Relaxed structures from a DFT study of Ti(OMe)4 adsorbed on bare NiSi(010), in the setting Pnma, whose b is the shortest axis

They can include metastable forms and reference structures, such as a clean host or a free molecule. Learned potentials proposed many of the starting structures, and made any amorphous part.

A slab (4 C, 12 H, 40 Ni, 4 O, 40 Si and 1 Ti atoms), relaxed in r2SCAN+rVV10 with the first 32 atoms held:
101
Lattice="10.1792 0 0 0 11.0949 0 0 0 31" pbc="T T F"
Si 4.181 0.468 5
Si 9.271 0.468 5
Si 1.636 2.305 5
Si 6.726 2.305 5
Ni 5.048 3.819 5
Ni 10.138 3.819 5
Ni 2.503 4.502 5
Ni 7.593 4.502 5
Si 4.181 6.016 5
Si 9.271 6.016 5
Si 1.636 7.853 5
Si 6.726 7.853 5
Ni 5.048 9.367 5
Ni 10.138 9.367 5
Ni 2.503 10.049 5
Ni 7.593 10.049 5
Ni 2.586 1.046 6.674
Ni 7.676 1.046 6.674
Ni 0.041 1.728 6.674
Ni 5.131 1.728 6.674
Si 3.453 3.242 6.674
Si 8.543 3.242 6.674
Si 0.908 5.079 6.674
Si 5.998 5.079 6.674
Ni 2.586 6.593 6.674
Ni 7.676 6.593 6.674
Ni 0.041 7.276 6.674
Ni 5.131 7.276 6.674
Si 3.453 8.79 6.674
Si 8.543 8.79 6.674
Si 0.908 10.627 6.674
Si 5.998 10.627 6.674
Si 9.281 5.824 8.183
Si 4.167 5.855 8.189
Si 1.642 8.02 8.196
Si 6.705 8.037 8.169
Ni 2.462 4.402 8.336
Si 4.153 0.601 8.435
Si 9.263 0.58 8.426
Si 1.634 2.192 8.45
Si 6.705 2.206 8.414
Ni 5.018 3.723 8.392
Ni 10.12 3.704 8.376
Ni 7.559 4.379 8.378
Ni 5 9.489 8.367
Ni 10.119 9.48 8.379
Ni 2.487 10.156 8.394
Ni 7.568 10.165 8.411
Ni 2.582 6.611 9.642
Ni 7.67 6.595 9.552
Ni 0.056 7.229 9.616
Ni 5.123 7.273 9.622
Si 8.531 8.654 9.844
Si 0.892 5.129 9.919
Si 5.952 5.188 9.883
Si 3.42 8.709 9.922
Si 5.964 10.629 10.138
Si 3.438 3.334 10.176
Si 8.577 3.315 10.197
Si 0.938 10.599 10.184
Ni 2.551 1.132 10.346
Ni 7.63 1.113 10.257
Ni 5.093 1.715 10.255
Ni 10.178 1.688 10.251
Ni 10.092 8.956 11.447
Ni 2.458 4.962 11.549
Ni 7.543 4.994 11.471
Si 6.838 7.486 11.499
Ni 5.049 8.974 11.484
Ni 7.506 9.732 11.497
Ni 4.939 4.243 11.57
Ni 10.059 4.191 11.624
Si 9.377 6.412 11.59
Si 4.25 6.464 11.612
Si 1.702 7.465 11.593
Ni 2.423 9.695 11.603
Si 9.221 0.041 11.682
Si 4.122 0.059 11.719
Si 1.58 2.77 11.732
Si 6.657 2.828 11.656
Ti 6.861 0.114 13.227
O 4.807 0.488 13.275
O 9.019 0.574 13.319
O 6.941 2.176 13.251
H 4.303 2.468 13.682
C 4.231 1.475 14.141
H 8.656 3.023 14.058
H 0.671 0.606 14.257
H 3.18 1.23 14.307
C 7.593 2.929 14.287
H 7.137 3.92 14.338
H 10.022 10.12 14.291
C 9.883 0.108 14.362
H 8.001 8.435 14.635
O 6.971 10.22 14.694
H 4.774 1.455 15.086
H 7.454 2.394 15.229
H 9.431 0.366 15.32
H 6.352 8.36 15.291
C 7.264 8.96 15.25
H 7.655 9.094 16.263

A slab (4 C, 12 H, 40 Ni, 4 O, 40 Si and 1 Ti atoms), relaxed in r2SCAN+rVV10 with the first 32 atoms held:
101
Lattice="10.1792 0 0 0 11.0949 0 0 0 31" pbc="T T F"
Si 4.181 0.468 5
Si 9.271 0.468 5
Si 1.636 2.305 5
Si 6.726 2.305 5
Ni 5.048 3.819 5
Ni 10.138 3.819 5
Ni 2.503 4.502 5
Ni 7.593 4.502 5
Si 4.181 6.016 5
Si 9.271 6.016 5
Si 1.636 7.853 5
Si 6.726 7.853 5
Ni 5.048 9.367 5
Ni 10.138 9.367 5
Ni 2.503 10.049 5
Ni 7.593 10.049 5
Ni 2.586 1.046 6.674
Ni 7.676 1.046 6.674
Ni 0.041 1.728 6.674
Ni 5.131 1.728 6.674
Si 3.453 3.242 6.674
Si 8.543 3.242 6.674
Si 0.908 5.079 6.674
Si 5.998 5.079 6.674
Ni 2.586 6.593 6.674
Ni 7.676 6.593 6.674
Ni 0.041 7.276 6.674
Ni 5.131 7.276 6.674
Si 3.453 8.79 6.674
Si 8.543 8.79 6.674
Si 0.908 10.627 6.674
Si 5.998 10.627 6.674
Si 4.162 5.829 8.168
Si 9.276 5.848 8.197
Si 1.622 8.014 8.189
Si 6.736 8.047 8.182
Ni 10.096 9.463 8.331
Si 4.16 0.572 8.415
Si 9.262 0.579 8.444
Si 1.609 2.175 8.431
Si 6.72 2.185 8.441
Ni 5.024 3.699 8.416
Ni 10.12 3.712 8.392
Ni 2.455 4.378 8.367
Ni 7.573 4.386 8.378
Ni 5.014 9.493 8.382
Ni 2.475 10.147 8.388
Ni 7.572 10.166 8.379
Ni 2.579 6.595 9.616
Ni 7.691 6.641 9.615
Ni 0.038 7.258 9.643
Ni 5.126 7.274 9.55
Si 5.989 5.214 9.843
Si 0.878 5.159 9.919
Si 3.409 8.678 9.883
Si 8.529 8.74 9.918
Si 3.417 3.243 10.144
Si 8.563 3.266 10.183
Si 0.9 10.531 10.164
Si 6.03 10.556 10.207
Ni 2.542 1.066 10.261
Ni 7.63 1.088 10.291
Ni 0 1.642 10.317
Ni 5.081 1.656 10.265
Ni 7.55 4.908 11.447
Ni 4.964 4.135 11.486
Ni 2.501 4.904 11.485
Si 4.299 6.379 11.5
Ni 5 8.875 11.472
Ni 10.098 8.902 11.549
Ni 10.054 4.171 11.595
Si 9.334 6.402 11.595
Si 1.706 7.392 11.612
Si 6.835 7.464 11.588
Ni 2.39 9.618 11.565
Ni 7.523 9.685 11.623
Si 4.098 11.045 11.647
Si 9.247 -0.001 11.721
Si 1.558 2.696 11.704
Si 6.67 2.727 11.721
Ti 4.232 2.627 13.178
O 4.333 0.581 13.267
O 2.166 2.25 13.29
O 6.361 2.3 13.365
H 6.828 0.325 13.829
C 6.972 1.336 14.221
H 2.701 10.831 14.249
H 8.042 1.544 14.285
H 0.456 2.005 14.416
C 1.38 2.586 14.448
H 1.152 3.656 14.447
H 4.256 9.969 14.426
C 3.78 10.95 14.38
O 4.262 3.592 14.677
H 4.562 5.62 14.826
H 6.033 4.629 14.893
H 6.516 1.428 15.209
C 4.984 4.685 15.202
H 3.99 0.424 15.288
H 1.958 2.333 15.335
H 4.92 4.665 16.294

A slab (4 C, 12 H, 40 Ni, 4 O, 40 Si and 1 Ti atoms), relaxed in r2SCAN+rVV10 with the first 32 atoms held:
101
Lattice="10.1792 0 0 0 11.0949 0 0 0 31" pbc="T T F"
Si 4.181 0.468 5
Si 9.271 0.468 5
Si 1.636 2.305 5
Si 6.726 2.305 5
Ni 5.048 3.819 5
Ni 10.138 3.819 5
Ni 2.503 4.502 5
Ni 7.593 4.502 5
Si 4.181 6.016 5
Si 9.271 6.016 5
Si 1.636 7.853 5
Si 6.726 7.853 5
Ni 5.048 9.367 5
Ni 10.138 9.367 5
Ni 2.503 10.049 5
Ni 7.593 10.049 5
Ni 2.586 1.046 6.674
Ni 7.676 1.046 6.674
Ni 0.041 1.728 6.674
Ni 5.131 1.728 6.674
Si 3.453 3.242 6.674
Si 8.543 3.242 6.674
Si 0.908 5.079 6.674
Si 5.998 5.079 6.674
Ni 2.586 6.593 6.674
Ni 7.676 6.593 6.674
Ni 0.041 7.276 6.674
Ni 5.131 7.276 6.674
Si 3.453 8.79 6.674
Si 8.543 8.79 6.674
Si 0.908 10.627 6.674
Si 5.998 10.627 6.674
Si 4.173 5.822 8.173
Si 9.276 5.831 8.178
Si 1.615 8.039 8.186
Si 6.724 8.041 8.178
Ni 7.561 4.393 8.341
Si 4.169 0.566 8.407
Si 9.242 0.577 8.411
Si 1.645 2.189 8.448
Si 6.73 2.197 8.436
Ni 5.032 3.711 8.354
Ni 10.121 3.709 8.385
Ni 2.465 4.387 8.366
Ni 5.014 9.479 8.378
Ni 10.089 9.496 8.41
Ni 2.483 10.161 8.385
Ni 7.57 10.155 8.368
Ni 2.574 6.608 9.591
Ni 7.669 6.604 9.562
Ni 5.125 7.239 9.57
Ni 0.014 7.262 9.605
Si 5.977 5.143 9.89
Si 0.868 5.173 9.901
Si 3.416 8.691 9.88
Si 8.459 8.713 9.954
Ni 5.124 1.675 10.158
Ni 10.175 1.694 10.195
Si 3.54 3.31 10.188
Si 8.518 3.314 10.179
Si 6.067 10.527 10.207
Si 0.961 10.604 10.2
Ni 2.593 1.108 10.322
Ni 7.631 1.098 10.305
Ni 4.993 8.884 11.449
Ni 2.476 4.944 11.478
Ni 7.546 4.992 11.518
Si 6.761 7.353 11.515
Ni 10.126 8.966 11.451
Si 9.212 0.03 11.634
Si 1.574 2.781 11.593
Ni 4.985 4.25 11.621
Ni 10.046 4.183 11.572
Si 9.374 6.42 11.58
Si 4.236 6.461 11.566
Si 1.73 7.487 11.555
Ni 2.48 9.709 11.589
Si 4.23 0.042 11.711
Si 6.678 2.775 11.734
Ni 7.498 9.576 11.765
O 4.928 0.643 13.228
O 9.138 0.746 13.232
Ti 7.065 0.828 13.38
H 4.126 2.545 13.534
O 7.075 10.049 13.66
C 4.133 1.555 14.01
H 0.817 0.44 14.069
H 3.11 1.178 14.071
H 5.305 9.087 14.141
C 9.948 0.253 14.311
H 9.786 10.274 14.434
C 6.314 9.239 14.54
H 6.801 8.267 14.643
O 7.146 1.78 14.886
H 8.625 3.218 14.888
H 4.573 1.625 15.002
H 6.976 3.811 15.147
H 9.663 0.788 15.216
C 7.669 2.995 15.373
H 6.254 9.724 15.521
H 7.813 2.923 16.454

The free adsorbate (4 C, 12 H, 4 O and 1 Ti atoms), relaxed in r2SCAN+rVV10:
21
pbc="F F F"
Ti -0.084 -0.094 -0.353
C 2.559 -0.873 -1.623
O 1.228 -0.989 -1.203
H 3.184 -1.599 -1.095
H 2.628 -1.073 -2.696
H 2.951 0.131 -1.43
C -2.896 0.337 -1.308
O -1.575 -0.122 -1.384
H -2.939 1.428 -1.396
H -3.364 0.046 -0.36
H -3.48 -0.097 -2.125
C -0.218 -1.972 2.056
O -0.44 -0.859 1.237
H -1.14 -2.551 2.162
H 0.1 -1.645 3.051
H 0.557 -2.622 1.638
C 0.591 2.543 1.006
O 0.423 1.601 -0.017
H 1.629 2.888 1.029
H 0.344 2.112 1.982
H -0.055 3.408 0.83

A slab (4 C, 12 H, 40 Ni, 4 O, 40 Si and 1 Ti atoms), relaxed in rev-vdW-DF2 with the first 32 atoms held:
101
Lattice="10.2708 0 0 0 11.1947 0 0 0 31.279" pbc="T T F"
Si 4.219 0.472 5.045
Si 9.354 0.472 5.045
Si 1.651 2.326 5.045
Si 6.787 2.326 5.045
Ni 5.093 3.853 5.045
Ni 10.229 3.853 5.045
Ni 2.526 4.543 5.045
Ni 7.661 4.543 5.045
Si 4.219 6.07 5.045
Si 9.354 6.07 5.045
Si 1.651 7.924 5.045
Si 6.787 7.924 5.045
Ni 5.093 9.451 5.045
Ni 10.229 9.451 5.045
Ni 2.526 10.139 5.045
Ni 7.661 10.139 5.045
Ni 2.609 1.055 6.734
Ni 7.745 1.055 6.734
Ni 0.041 1.744 6.734
Ni 5.177 1.744 6.734
Si 3.484 3.271 6.734
Si 8.62 3.271 6.734
Si 0.916 5.125 6.734
Si 6.052 5.125 6.734
Ni 2.609 6.652 6.734
Ni 7.745 6.652 6.734
Ni 0.041 7.341 6.734
Ni 5.177 7.341 6.734
Si 3.484 8.869 6.734
Si 8.62 8.869 6.734
Si 0.916 10.723 6.734
Si 6.052 10.723 6.734
Si 4.194 5.923 8.273
Si 9.355 5.891 8.264
Si 1.644 8.076 8.278
Si 6.755 8.094 8.251
Ni 10.208 3.745 8.444
Ni 2.485 4.444 8.408
Ni 7.627 4.419 8.449
Ni 5.045 9.572 8.438
Ni 10.209 9.565 8.448
Si 4.176 0.605 8.504
Si 9.329 0.585 8.497
Si 1.633 2.214 8.519
Si 6.753 2.226 8.487
Ni 5.061 3.762 8.46
Ni 2.508 10.24 8.46
Ni 7.634 10.248 8.478
Ni 7.738 6.658 9.659
Ni 0.054 7.288 9.731
Ni 5.166 7.334 9.735
Ni 2.603 6.676 9.753
Si 8.617 8.739 9.929
Si 0.909 5.168 10
Si 6.015 5.227 9.963
Si 3.459 8.796 10.003
Si 6.027 10.72 10.217
Ni 7.694 1.125 10.349
Ni 5.139 1.726 10.334
Ni 10.268 1.701 10.331
Si 8.658 3.347 10.279
Si 3.477 3.363 10.256
Si 0.955 10.692 10.26
Ni 2.575 1.142 10.42
Ni 7.612 5.026 11.578
Si 6.904 7.575 11.62
Ni 5.097 9.075 11.588
Ni 10.186 9.061 11.552
Ni 7.575 9.828 11.594
Si 6.711 2.846 11.748
Ni 10.156 4.211 11.718
Ni 4.985 4.271 11.665
Ni 2.48 4.975 11.652
Si 9.473 6.438 11.722
Si 4.286 6.492 11.739
Si 1.726 7.566 11.719
Ni 2.45 9.798 11.697
Si 4.159 0.07 11.807
Si 9.298 0.058 11.774
Si 1.589 2.768 11.831
Ti 6.913 0.135 13.33
O 4.849 0.501 13.381
O 9.081 0.589 13.428
O 6.991 2.201 13.369
H 4.329 2.483 13.817
H 8.716 3.04 14.195
C 4.252 1.473 14.259
H 0.637 0.686 14.397
H 3.192 1.219 14.405
C 7.638 2.966 14.406
H 7.196 3.973 14.43
H 10.141 10.253 14.396
C 9.953 0.142 14.48
H 8.021 8.502 14.789
O 7.01 10.31 14.785
H 4.782 1.437 15.221
H 9.475 0.368 15.444
H 7.471 2.451 15.364
H 6.335 8.461 15.392
C 7.265 9.053 15.374
H 7.625 9.196 16.406

A slab (4 C, 12 H, 40 Ni, 4 O, 40 Si and 1 Ti atoms), relaxed in vdW-DF2 with the first 32 atoms held:
101
Lattice="10.5823 0 0 0 11.5342 0 0 0 32.2276" pbc="T T F"
Si 4.347 0.486 5.198
Si 9.638 0.486 5.198
Si 1.701 2.396 5.198
Si 6.992 2.396 5.198
Ni 5.248 3.97 5.198
Ni 10.54 3.97 5.198
Ni 2.602 4.68 5.198
Ni 7.894 4.68 5.198
Si 4.347 6.254 5.198
Si 9.638 6.254 5.198
Si 1.701 8.164 5.198
Si 6.992 8.164 5.198
Ni 5.248 9.738 5.198
Ni 10.54 9.738 5.198
Ni 2.602 10.447 5.198
Ni 7.894 10.447 5.198
Ni 2.688 1.087 6.938
Ni 7.98 1.087 6.938
Ni 0.043 1.796 6.938
Ni 5.334 1.796 6.938
Si 3.59 3.37 6.938
Si 8.881 3.37 6.938
Si 0.944 5.28 6.938
Si 6.236 5.28 6.938
Ni 2.688 6.854 6.938
Ni 7.98 6.854 6.938
Ni 0.043 7.564 6.938
Ni 5.334 7.564 6.938
Si 3.59 9.138 6.938
Si 8.881 9.138 6.938
Si 0.944 11.048 6.938
Si 6.236 11.048 6.938
Ni 2.593 4.62 8.648
Si 4.304 6.2 8.602
Si 9.631 6.176 8.598
Si 1.664 8.221 8.603
Si 6.948 8.239 8.574
Si 4.306 0.531 8.694
Si 9.607 0.522 8.694
Si 1.672 2.365 8.712
Si 6.957 2.379 8.679
Ni 5.245 3.962 8.674
Ni 10.547 3.953 8.661
Ni 7.901 4.601 8.697
Ni 5.238 9.812 8.674
Ni 10.547 9.81 8.687
Ni 2.618 10.457 8.673
Ni 7.902 10.47 8.685
Ni 7.966 6.884 10.168
Si 0.956 5.325 10.345
Si 6.208 5.393 10.287
Ni 2.651 6.892 10.258
Ni 0.034 7.497 10.279
Ni 5.302 7.534 10.262
Si 8.882 9.018 10.29
Si 3.576 9.054 10.338
Si 3.586 3.353 10.43
Si 1.004 11.1 10.421
Si 6.249 11.122 10.386
Ni 7.944 1.182 10.54
Ni 0.005 1.721 10.546
Ni 5.303 1.747 10.536
Si 8.945 3.351 10.477
Ni 2.67 1.179 10.584
Ni 7.871 4.871 11.795
Ni 5.287 9.626 11.798
Ni 10.526 9.642 11.791
Ni 5.149 4.193 11.87
Ni 2.576 4.763 11.912
Ni 2.559 10.307 11.919
Ni 7.821 10.33 11.892
Si 6.918 2.798 12.04
Ni 10.515 4.116 11.964
Si 7.046 8.112 11.997
Si 4.33 0.19 12.11
Si 9.604 0.199 12.118
Si 4.294 6.331 12.106
Si 9.671 6.283 12.092
Si 1.711 8.146 12.092
Si 1.652 2.64 12.173
O 5.043 0.502 13.733
O 7.164 2.193 13.709
Ti 7.159 0.107 13.779
O 9.344 0.671 13.811
H 4.491 2.417 14.421
H 8.8 3.172 14.597
C 4.419 1.374 14.736
H 0.584 0.966 14.778
H 3.372 1.088 14.843
C 7.735 3.026 14.777
H 7.219 3.986 14.783
H 10.558 10.82 14.838
C 10.277 0.341 14.887
O 7.267 10.624 15.279
H 8.574 9.008 15.444
H 6.848 8.621 15.619
H 4.944 1.221 15.68
H 7.574 2.502 15.721
H 9.781 0.554 15.834
C 7.622 9.355 15.853
H 7.705 9.471 16.937

A slab (40 Ni and 40 Si atoms), relaxed in rev-vdW-DF2 with the first 32 atoms held:
80
Lattice="10.2708 0 0 0 11.1947 0 0 0 31.279" pbc="T T F"
Si 4.219 0.472 5.045
Si 9.354 0.472 5.045
Si 1.651 2.326 5.045
Si 6.787 2.326 5.045
Ni 5.093 3.853 5.045
Ni 10.229 3.853 5.045
Ni 2.526 4.543 5.045
Ni 7.661 4.543 5.045
Si 4.219 6.07 5.045
Si 9.354 6.07 5.045
Si 1.651 7.924 5.045
Si 6.787 7.924 5.045
Ni 5.093 9.451 5.045
Ni 10.229 9.451 5.045
Ni 2.526 10.139 5.045
Ni 7.661 10.139 5.045
Ni 2.609 1.055 6.734
Ni 7.745 1.055 6.734
Ni 0.041 1.744 6.734
Ni 5.177 1.744 6.734
Si 3.484 3.271 6.734
Si 8.62 3.271 6.734
Si 0.916 5.125 6.734
Si 6.052 5.125 6.734
Ni 2.609 6.652 6.734
Ni 7.745 6.652 6.734
Ni 0.041 7.341 6.734
Ni 5.177 7.341 6.734
Si 3.484 8.869 6.734
Si 8.62 8.869 6.734
Si 0.916 10.723 6.734
Si 6.052 10.723 6.734
Si 4.198 0.468 8.408
Si 9.333 0.468 8.409
Si 1.63 2.331 8.408
Si 6.766 2.332 8.408
Ni 5.078 3.854 8.414
Ni 10.214 3.854 8.414
Ni 2.511 4.542 8.414
Ni 7.646 4.542 8.414
Si 4.198 6.064 8.407
Si 9.334 6.064 8.407
Si 1.631 7.929 8.407
Si 6.766 7.929 8.407
Ni 5.078 9.452 8.414
Ni 10.214 9.452 8.414
Ni 2.511 10.139 8.414
Ni 7.646 10.139 8.414
Ni 2.595 1.076 10.087
Ni 7.73 1.076 10.087
Ni 0.027 1.723 10.088
Ni 5.163 1.723 10.087
Si 3.493 3.269 10.106
Si 8.629 3.269 10.106
Si 0.925 5.129 10.105
Si 6.061 5.129 10.105
Ni 2.596 6.673 10.085
Ni 7.731 6.673 10.085
Ni 0.028 7.321 10.085
Ni 5.164 7.321 10.085
Si 3.493 8.865 10.105
Si 8.629 8.865 10.105
Si 0.926 10.725 10.106
Si 6.061 10.724 10.106
Si 4.225 0.394 11.735
Si 9.36 0.394 11.735
Si 1.657 2.405 11.735
Si 6.792 2.405 11.735
Ni 5.057 3.859 11.653
Ni 10.192 3.859 11.653
Ni 2.489 4.541 11.653
Ni 7.624 4.541 11.652
Si 4.226 5.996 11.737
Si 9.361 5.996 11.737
Si 1.659 7.998 11.737
Si 6.794 7.998 11.737
Ni 5.057 9.453 11.652
Ni 10.192 9.453 11.653
Ni 2.489 10.134 11.653
Ni 7.624 10.134 11.654

A slab (40 Ni and 40 Si atoms), relaxed in vdW-DF2 with the first 32 atoms held:
80
Lattice="10.5823 0 0 0 11.5342 0 0 0 32.2276" pbc="T T F"
Si 4.347 0.486 5.198
Si 9.638 0.486 5.198
Si 1.701 2.396 5.198
Si 6.992 2.396 5.198
Ni 5.248 3.97 5.198
Ni 10.54 3.97 5.198
Ni 2.602 4.68 5.198
Ni 7.894 4.68 5.198
Si 4.347 6.254 5.198
Si 9.638 6.254 5.198
Si 1.701 8.164 5.198
Si 6.992 8.164 5.198
Ni 5.248 9.738 5.198
Ni 10.54 9.738 5.198
Ni 2.602 10.447 5.198
Ni 7.894 10.447 5.198
Ni 2.688 1.087 6.938
Ni 7.98 1.087 6.938
Ni 0.043 1.796 6.938
Ni 5.334 1.796 6.938
Si 3.59 3.37 6.938
Si 8.881 3.37 6.938
Si 0.944 5.28 6.938
Si 6.236 5.28 6.938
Ni 2.688 6.854 6.938
Ni 7.98 6.854 6.938
Ni 0.043 7.564 6.938
Ni 5.334 7.564 6.938
Si 3.59 9.138 6.938
Si 8.881 9.138 6.938
Si 0.944 11.048 6.938
Si 6.236 11.048 6.938
Si 4.309 0.465 8.645
Si 9.601 0.465 8.646
Si 1.663 2.419 8.645
Si 6.955 2.419 8.646
Si 4.31 6.233 8.647
Si 9.601 6.234 8.647
Si 1.664 8.185 8.646
Si 6.955 8.185 8.646
Ni 5.25 4.001 8.665
Ni 10.541 4.001 8.664
Ni 2.604 4.651 8.664
Ni 7.896 4.651 8.665
Ni 5.25 9.767 8.665
Ni 10.541 9.767 8.666
Ni 2.604 10.417 8.665
Ni 7.896 10.417 8.665
Ni 2.651 1.139 10.376
Ni 7.943 1.139 10.377
Ni 0.007 1.745 10.377
Ni 5.296 1.745 10.376
Si 3.608 3.328 10.397
Si 8.901 3.328 10.397
Si 0.966 5.322 10.398
Si 6.255 5.324 10.398
Ni 2.652 6.907 10.379
Ni 7.943 6.907 10.38
Ni 0.008 7.51 10.38
Ni 5.298 7.512 10.38
Si 3.611 9.096 10.398
Si 8.902 9.094 10.398
Si 0.963 11.091 10.397
Si 6.255 11.091 10.397
Ni 5.223 3.995 11.924
Ni 10.516 3.994 11.926
Ni 2.577 4.653 11.928
Ni 7.869 4.655 11.924
Ni 5.224 9.764 11.927
Ni 10.515 9.763 11.925
Ni 2.579 10.424 11.926
Ni 7.871 10.424 11.925
Si 4.327 0.371 12.066
Si 9.62 0.369 12.065
Si 1.683 2.513 12.069
Si 6.973 2.514 12.063
Si 4.326 6.134 12.066
Si 9.618 6.134 12.065
Si 1.683 8.284 12.066
Si 6.974 8.284 12.066
